Relaxed crystal structures

FeSe (I-4m2), relaxed in r2SCANh:
{"group": "I-4m2", "cell": {"a": 3.949, "c": 5.941}, "sites": [["Fe", "2a", 0, 0, 0], ["Se", "2c", 0, 0.5, 0.25]]}

BeTe (F-43m), relaxed in PBEsol:
{"group": "F-43m", "cell": {"a": 5.606}, "sites": [["Be", "4a", 0, 0, 0], ["Te", "4c", 0.25, 0.25, 0.25]]}
